Relaxed structures from a DFT study of the (21-33) twin boundary in hcp Re

They can include metastable forms and reference structures, such as a clean host or a free molecule. Learned potentials proposed many of the starting structures, and made any amorphous part.

One form of the boundary (Re60), relaxed in r2SCAN:
60
Lattice="5.2457 0 0 0.7252 7.2616 0 0 0 23.3957" pbc="T T T"
Re 2.419 6.569 0.485
Re 5.015 5.806 0.619
Re 2.404 1.837 1.215
Re 5.028 1.032 1.315
Re 3.152 4.435 1.951
Re 0.525 3.626 2.095
Re 3.918 6.907 2.873
Re 1.212 6.159 3.034
Re 3.89 2.25 3.405
Re 1.188 1.317 3.61
Re 2.06 3.933 4.323
Re 4.622 4.769 4.275
Re 2.812 1.495 5.594
Re 5.368 2.58 5.594
Re 2.71 6.306 5.594
Re 5.473 7.082 5.594
Re 2.06 3.933 6.865
Re 4.622 4.769 6.913
Re 1.188 1.317 7.578
Re 3.89 2.25 7.783
Re 1.212 6.159 8.155
Re 3.918 6.907 8.315
Re 0.525 3.626 9.093
Re 3.152 4.435 9.237
Re 5.028 1.032 9.873
Re 2.404 1.837 9.973
Re 5.015 5.806 10.569
Re 2.419 6.569 10.703
Re 4.276 3.235 11.364
Re 1.695 4.026 11.522
Re 3.552 0.693 12.183
Re 0.956 1.456 12.317
Re 3.567 5.425 12.913
Re 0.942 6.229 13.013
Re 2.819 2.827 13.649
Re 5.446 3.636 13.793
Re 2.053 0.354 14.571
Re 4.759 1.103 14.731
Re 2.081 5.011 15.103
Re 4.783 5.945 15.307
Re 1.348 2.492 15.973
Re 3.911 3.328 16.021
Re 0.497 0.18 17.292
Re 3.261 0.955 17.292
Re 0.603 4.681 17.292
Re 3.159 5.767 17.292
Re 1.348 2.492 18.611
Re 3.911 3.328 18.563
Re 4.783 5.945 19.276
Re 2.081 5.011 19.481
Re 4.759 1.103 19.852
Re 2.053 0.354 20.013
Re 5.446 3.636 20.791
Re 2.819 2.827 20.935
Re 0.942 6.229 21.57
Re 3.567 5.425 21.671
Re 0.956 1.456 22.267
Re 3.552 0.693 22.4
Re 1.695 4.026 23.062
Re 4.276 3.235 23.22

One form of the boundary (Re64), relaxed in r2SCAN:
64
Lattice="5.2457 0 0 0.7252 7.2616 0 0 0 24.945" pbc="T T T"
Re 4.32 6.377 0.36
Re 1.646 5.597 0.512
Re 4.325 1.665 1.12
Re 1.651 0.885 1.271
Re 5.052 4.197 1.92
Re 2.416 3.438 2.063
Re 5.734 6.751 2.689
Re 3.123 5.936 2.776
Re 0.527 2.083 3.408
Re 3.146 1.266 3.549
Re 1.305 4.545 4.313
Re 3.832 3.795 4.494
Re 1.988 7.152 4.866
Re 4.53 6.212 5.072
Re 1.997 2.408 5.733
Re 4.68 1.566 5.777
Re 2.736 0.218 7.052
Re 5.333 3.938 7.052
Re 2.848 4.718 7.052
Re 0.906 6.388 7.052
Re 4.68 1.566 8.327
Re 1.997 2.408 8.371
Re 4.53 6.212 9.032
Re 1.988 7.152 9.237
Re 3.832 3.795 9.61
Re 1.305 4.545 9.791
Re 3.146 1.266 10.554
Re 0.527 2.083 10.696
Re 3.123 5.936 11.328
Re 5.734 6.751 11.415
Re 2.416 3.438 12.041
Re 5.052 4.197 12.184
Re 1.651 0.885 12.832
Re 4.325 1.665 12.984
Re 1.646 5.597 13.592
Re 4.32 6.377 13.744
Re 0.919 3.064 14.393
Re 3.555 3.823 14.535
Re 0.237 0.51 15.161
Re 2.848 1.326 15.248
Re 5.444 5.179 15.88
Re 2.825 5.996 16.022
Re 4.666 2.717 16.786
Re 2.139 3.466 16.967
Re 3.983 0.11 17.339
Re 1.441 1.05 17.544
Re 3.974 4.854 18.206
Re 1.291 5.695 18.25
Re 5.064 0.873 19.524
Re 3.123 2.544 19.524
Re 0.638 3.324 19.524
Re 3.235 7.043 19.524
Re 3.974 4.854 20.843
Re 1.291 5.695 20.799
Re 1.441 1.05 21.505
Re 3.983 0.11 21.71
Re 2.139 3.466 22.082
Re 4.666 2.717 22.263
Re 2.825 5.996 23.027
Re 5.444 5.179 23.169
Re 2.848 1.326 23.801
Re 0.237 0.51 23.887
Re 3.555 3.823 24.513
Re 0.919 3.064 24.656

One form of the boundary (Re64), relaxed in r2SCAN:
64
Lattice="5.2457 0 0 0.7252 7.2616 0 0 0 25.1442" pbc="T T T"
Re 2.923 7.07 0.524
Re 5.551 6.302 0.628
Re 2.949 2.38 1.291
Re 0.313 1.612 1.416
Re 3.69 4.915 2.085
Re 1.016 4.145 2.258
Re 3.686 0.186 2.809
Re 1.702 6.655 2.944
Re 4.349 2.743 3.62
Re 1.767 1.987 3.704
Re 2.546 4.5 4.531
Re 5.118 5.297 4.541
Re 3.185 7.087 5.099
Re 5.184 0.571 5.173
Re 0.591 3.093 5.796
Re 3.218 2.189 6.136
Re 1.613 5.744 6.729
Re 4.466 6.851 7.193
Re 4.201 4.245 7.577
Re 1.638 3.503 8.001
Re 0.767 0.981 8.074
Re 3.416 1.718 8.735
Re 0.612 5.69 9.299
Re 3.098 6.415 9.289
Re 5.217 3.071 9.988
Re 2.679 3.904 10.239
Re 4.557 0.538 10.759
Re 1.868 1.346 10.862
Re 4.513 5.289 11.557
Re 1.928 6.057 11.717
Re 3.784 2.708 12.35
Re 1.132 3.495 12.465
Re 3.048 0.192 13.096
Re 0.42 0.96 13.2
Re 3.022 4.881 13.863
Re 5.658 5.65 13.989
Re 2.281 2.347 14.657
Re 4.955 3.117 14.83
Re 2.285 7.076 15.381
Re 4.269 0.607 15.516
Re 1.622 4.518 16.192
Re 4.203 5.274 16.277
Re 0.853 1.965 17.113
Re 3.425 2.761 17.103
Re 2.786 0.174 17.672
Re 0.787 6.691 17.746
Re 5.38 4.169 18.368
Re 2.753 5.072 18.708
Re 4.358 1.517 19.301
Re 1.505 0.41 19.766
Re 1.77 3.017 20.149
Re 4.333 3.759 20.573
Re 5.203 6.28 20.646
Re 2.555 5.543 21.307
Re 2.873 0.846 21.861
Re 5.359 1.571 21.871
Re 0.754 4.191 22.56
Re 3.292 3.357 22.811
Re 1.414 6.723 23.331
Re 4.103 5.916 23.435
Re 1.458 1.973 24.129
Re 4.043 1.205 24.289
Re 2.187 4.553 24.922
Re 4.839 3.767 25.037

One form of the boundary (Re126), relaxed in r2SCAN:
126
Lattice="10.4913 0 0 0.7252 7.2616 0 0 0 24.69" pbc="T T T"
Re 2.038 5.295 0.01
Re 7.295 5.296 0.005
Re 4.652 4.512 0.125
Re 9.903 4.509 0.14
Re 2.066 0.562 0.805
Re 7.315 0.583 0.785
Re 5.423 7.07 0.933
Re 10.651 7.071 0.94
Re 2.755 3.119 1.581
Re 8.012 3.123 1.556
Re 5.357 2.327 1.676
Re 10.675 2.312 1.694
Re 3.526 5.711 2.264
Re 8.744 5.719 2.254
Re 6.082 4.871 2.428
Re 0.887 4.899 2.451
Re 3.528 0.929 3.238
Re 8.788 0.94 3.189
Re 6.108 0.188 3.326
Re 0.848 0.198 3.355
Re 9.516 3.526 3.724
Re 4.188 3.457 3.848
Re 6.792 2.6 3.905
Re 1.644 2.618 4.06
Re 2.452 5.243 4.612
Re 7.68 5.214 4.599
Re 5.007 6.09 4.562
Re 10.173 6.11 4.581
Re 2.391 0.407 5.868
Re 7.446 0.388 5.868
Re 10.368 1.173 5.868
Re 4.913 1.327 5.868
Re 8.378 2.779 5.868
Re 5.679 3.925 5.868
Re 0.491 3.973 5.868
Re 2.452 5.243 7.124
Re 7.68 5.214 7.137
Re 5.007 6.09 7.174
Re 10.173 6.11 7.155
Re 1.644 2.618 7.676
Re 6.792 2.6 7.831
Re 4.188 3.457 7.887
Re 9.516 3.526 8.011
Re 0.848 0.198 8.38
Re 6.108 0.188 8.409
Re 3.528 0.929 8.498
Re 8.788 0.94 8.547
Re 0.887 4.899 9.285
Re 6.082 4.871 9.308
Re 3.526 5.711 9.472
Re 8.744 5.719 9.482
Re 10.675 2.312 10.042
Re 5.357 2.327 10.06
Re 2.755 3.119 10.155
Re 8.012 3.123 10.18
Re 5.423 7.07 10.803
Re 10.651 7.071 10.796
Re 2.066 0.562 10.93
Re 7.315 0.583 10.951
Re 4.652 4.512 11.611
Re 9.903 4.509 11.595
Re 2.038 5.295 11.726
Re 7.295 5.296 11.731
Re 3.922 1.965 12.35
Re 9.178 1.967 12.355
Re 6.564 2.75 12.47
Re 1.313 2.753 12.485
Re 3.902 6.678 13.13
Re 9.15 6.7 13.15
Re 0.565 0.19 13.285
Re 5.794 0.192 13.278
Re 3.205 4.139 13.901
Re 8.462 4.143 13.926
Re 0.541 4.95 14.039
Re 5.86 4.934 14.021
Re 2.472 1.543 14.599
Re 7.69 1.55 14.609
Re 5.134 2.391 14.773
Re 10.33 2.362 14.796
Re 2.428 6.321 15.534
Re 7.689 6.332 15.583
Re 5.108 7.073 15.671
Re 10.368 7.064 15.7
Re 1.701 3.736 16.069
Re 7.028 3.805 16.193
Re 4.424 4.662 16.25
Re 9.572 4.644 16.405
Re 1.044 1.152 16.926
Re 6.21 1.172 16.907
Re 3.537 2.048 16.944
Re 8.764 2.019 16.957
Re 5.537 3.337 18.213
Re 10.726 3.288 18.213
Re 2.839 4.483 18.213
Re 6.304 5.934 18.213
Re 0.849 6.089 18.213
Re 3.771 6.873 18.213
Re 8.825 6.855 18.213
Re 1.044 1.152 19.5
Re 6.21 1.172 19.519
Re 3.537 2.048 19.482
Re 8.764 2.019 19.469
Re 9.572 4.644 20.021
Re 7.028 3.805 20.232
Re 4.424 4.662 20.176
Re 1.701 3.736 20.356
Re 10.368 7.064 20.725
Re 7.689 6.332 20.843
Re 5.108 7.073 20.754
Re 2.428 6.321 20.892
Re 10.33 2.362 21.63
Re 5.134 2.391 21.653
Re 2.472 1.543 21.827
Re 7.69 1.55 21.817
Re 0.541 4.95 22.387
Re 5.86 4.934 22.405
Re 3.205 4.139 22.525
Re 8.462 4.143 22.5
Re 0.565 0.19 23.141
Re 5.794 0.192 23.148
Re 3.902 6.678 23.296
Re 9.15 6.7 23.275
Re 1.313 2.753 23.94
Re 6.564 2.75 23.956
Re 3.922 1.965 24.076
Re 9.178 1.967 24.071

One form of the boundary (Re126), relaxed in r2SCAN:
126
Lattice="5.9708 7.2616 0 -4.5205 7.2616 0 0 0 24.6868" pbc="T T T"
Re 0.166 7.838 0.429
Re 5.416 7.832 0.419
Re -2.457 7.076 0.565
Re 2.796 7.065 0.558
Re 0.134 3.124 1.181
Re 0.862 10.379 1.21
Re -1.722 9.576 1.322
Re 3.465 9.584 1.304
Re 0.88 5.727 1.879
Re 1.621 12.966 1.892
Re -1.779 4.888 2.069
Re 3.504 4.885 2.058
Re -3.609 8.197 2.813
Re 1.641 8.198 2.868
Re 4.207 7.442 2.963
Re -1.054 7.466 2.98
Re 1.636 3.535 3.346
Re -1.074 2.598 3.533
Re 2.3 10.71 3.48
Re -0.262 9.878 3.68
Re -0.178 5.261 4.239
Re -2.918 6.102 4.194
Re 2.356 6.093 4.202
Re 0.541 12.462 4.228
Re 0.503 2.794 5.494
Re 3.091 3.936 5.494
Re -2.17 3.955 5.494
Re 5.574 7.646 5.494
Re 0.496 7.688 5.494
Re -2.044 8.429 5.494
Re 3.037 8.6 5.494
Re -0.178 5.261 6.749
Re -2.918 6.102 6.793
Re 2.356 6.093 6.786
Re 0.541 12.462 6.759
Re -0.262 9.878 7.307
Re -1.074 2.598 7.455
Re 2.3 10.71 7.508
Re 1.636 3.535 7.642
Re 4.207 7.442 8.024
Re -1.054 7.466 8.008
Re 1.641 8.198 8.119
Re -3.609 8.197 8.175
Re -1.779 4.888 8.919
Re 3.504 4.885 8.93
Re 0.88 5.727 9.108
Re 1.621 12.966 9.096
Re -1.722 9.576 9.666
Re 3.465 9.584 9.684
Re 0.134 3.124 9.807
Re 0.862 10.379 9.778
Re -2.457 7.076 10.422
Re 2.796 7.065 10.43
Re 0.166 7.838 10.559
Re 5.416 7.832 10.569
Re 2.033 4.503 11.224
Re 2.759 11.776 11.231
Re -0.579 5.295 11.354
Re 0.147 12.558 11.355
Re 1.304 1.965 11.977
Re 2.03 9.228 11.977
Re -1.309 2.747 12.1
Re -0.582 10.02 12.107
Re -3.966 6.691 12.762
Re 1.284 6.685 12.772
Re 3.908 7.447 12.909
Re -1.345 7.458 12.901
Re 1.316 11.399 13.524
Re 0.588 4.144 13.553
Re -2.015 4.939 13.647
Re 3.173 4.947 13.665
Re -0.17 1.557 14.235
Re 0.57 8.796 14.223
Re -2.053 9.638 14.401
Re 3.229 9.635 14.412
Re -0.191 6.325 15.212
Re 5.059 6.326 15.156
Re -2.756 7.081 15.307
Re 2.504 7.057 15.323
Re -0.186 10.988 15.69
Re -0.85 3.813 15.823
Re 2.525 11.925 15.876
Re 1.713 4.645 16.024
Re -0.906 8.43 16.545
Re 4.368 8.421 16.538
Re 0.91 2.061 16.572
Re 1.628 9.262 16.582
Re -1.587 5.923 17.837
Re 3.494 6.095 17.837
Re 0.954 6.835 17.837
Re -4.124 6.877 17.837
Re -1.641 10.587 17.837
Re 3.621 10.568 17.837
Re 0.948 11.729 17.837
Re 0.91 2.061 19.103
Re -0.906 8.43 19.129
Re 4.368 8.421 19.137
Re 1.628 9.262 19.092
Re 1.713 4.645 19.651
Re 2.525 11.925 19.798
Re -0.85 3.813 19.851
Re -0.186 10.988 19.985
Re -2.756 7.081 20.368
Re 2.504 7.057 20.351
Re -0.191 6.325 20.463
Re 5.059 6.326 20.518
Re -2.053 9.638 21.273
Re 3.229 9.635 21.262
Re -0.17 1.557 21.439
Re 0.57 8.796 21.452
Re -2.015 4.939 22.027
Re 3.173 4.947 22.009
Re 0.588 4.144 22.121
Re 1.316 11.399 22.15
Re 3.908 7.447 22.766
Re -1.345 7.458 22.773
Re -3.966 6.691 22.912
Re 1.284 6.685 22.903
Re -1.309 2.747 23.574
Re -0.582 10.02 23.568
Re 1.304 1.965 23.698
Re 2.03 9.228 23.698
Re -0.579 5.295 24.32
Re 0.147 12.558 24.32
Re 2.759 11.776 24.444
Re 2.033 4.503 24.45

The cleaved cell (Re64), relaxed in r2SCAN:
64
Lattice="5.2457 0 0 0.7252 7.2616 0 0 0 37.945" pbc="T T F"
Re 1.122 6.662 7.076
Re 2.967 0.194 7.196
Re 5.314 4.332 7.705
Re 2.695 4.802 7.898
Re 4.638 1.763 8.392
Re 1.913 2.277 8.37
Re 4.595 6.359 9.202
Re 1.974 7.073 9.355
Re 3.848 3.77 10.01
Re 1.195 4.552 10.072
Re 3.145 1.247 10.705
Re 0.524 1.998 10.834
Re 3.174 5.928 11.54
Re 5.79 6.719 11.661
Re 2.411 3.392 12.293
Re 5.044 4.145 12.426
Re 1.649 0.857 13.036
Re 4.286 1.627 13.163
Re 1.653 5.563 13.818
Re 4.298 6.341 13.952
Re 0.937 3.01 14.637
Re 3.554 3.781 14.746
Re 0.236 0.473 15.363
Re 2.851 1.283 15.464
Re 5.44 5.13 16.095
Re 2.819 5.952 16.245
Re 4.661 2.672 17.035
Re 2.134 3.428 17.184
Re 3.987 0.057 17.541
Re 1.434 1.01 17.742
Re 3.972 4.822 18.429
Re 1.29 5.651 18.475
Re 5.049 0.85 19.719
Re 3.219 7.022 19.731
Re 3.116 2.526 19.759
Re 0.627 3.294 19.753
Re 1.274 5.689 21.026
Re 3.968 4.845 21.059
Re 1.426 1.047 21.71
Re 3.972 0.115 21.91
Re 2.131 3.461 22.304
Re 4.662 2.72 22.496
Re 2.814 5.995 23.242
Re 5.428 5.183 23.39
Re 2.827 1.324 24.013
Re 0.215 0.514 24.093
Re 3.53 3.828 24.751
Re 0.914 3.061 24.861
Re 4.288 6.373 25.536
Re 1.643 5.61 25.675
Re 4.339 1.675 26.27
Re 1.691 0.882 26.406
Re 5.059 4.192 27.076
Re 2.395 3.461 27.237
Re 3.104 5.978 27.943
Re 5.695 6.765 27.873
Re 0.499 2.026 28.591
Re 3.133 1.302 28.719
Re 3.906 3.954 29.521
Re 1.18 4.485 29.577
Re 1.935 7.018 30.038
Re 4.546 6.556 30.257
Re 2.213 2.4 30.734
Re 4.874 1.605 30.869

The cleaved cell (Re64), relaxed in r2SCAN:
64
Lattice="5.2457 0 0 0.7252 7.2616 0 0 0 37.945" pbc="T T F"
Re 0.324 1.992 7.077
Re 2.949 2.755 7.138
Re 2.854 0.267 7.773
Re 0.928 6.688 7.767
Re 5.351 4.296 8.298
Re 2.73 4.948 8.547
Re 4.583 1.677 9.267
Re 2.018 2.372 9.376
Re 4.571 6.365 9.955
Re 1.923 7.121 10.062
Re 3.818 3.837 10.735
Re 1.174 4.581 10.81
Re 3.089 1.23 11.549
Re 0.46 2.04 11.651
Re 3.092 5.955 12.283
Re 5.728 6.731 12.418
Re 2.354 3.426 13.055
Re 4.998 4.188 13.196
Re 1.616 0.878 13.828
Re 4.27 1.656 13.963
Re 1.623 5.592 14.591
Re 4.245 6.375 14.712
Re 0.894 3.044 15.4
Re 3.511 3.812 15.515
Re 0.192 0.498 16.153
Re 2.797 1.311 16.247
Re 5.397 5.17 16.86
Re 2.788 5.983 17.021
Re 4.635 2.701 17.776
Re 2.098 3.448 17.952
Re 3.949 0.102 18.341
Re 1.392 1.027 18.544
Re 3.946 4.831 19.196
Re 1.248 5.673 19.228
Re 5.017 0.83 20.541
Re 3.083 2.512 20.499
Re 0.598 3.271 20.5
Re 3.19 7.006 20.521
Re 3.941 4.802 21.828
Re 1.262 5.633 21.778
Re 1.41 0.984 22.515
Re 3.956 0.043 22.721
Re 2.094 3.407 23.081
Re 4.63 2.653 23.214
Re 2.778 5.931 24.014
Re 5.4 5.121 24.153
Re 2.799 1.268 24.809
Re 0.194 0.461 24.893
Re 3.53 3.752 25.504
Re 0.899 3 25.623
Re 4.307 6.33 26.273
Re 1.659 5.528 26.424
Re 4.298 1.599 27.1
Re 1.627 0.865 27.256
Re 2.358 3.369 27.929
Re 4.954 4.147 27.862
Re 5.72 6.676 28.587
Re 3.105 5.962 28.727
Re 3.144 1.356 29.541
Re 0.413 1.878 29.591
Re 1.193 4.401 30.033
Re 3.809 3.95 30.24
Re 2.196 7.047 30.746
Re 4.864 6.272 30.868
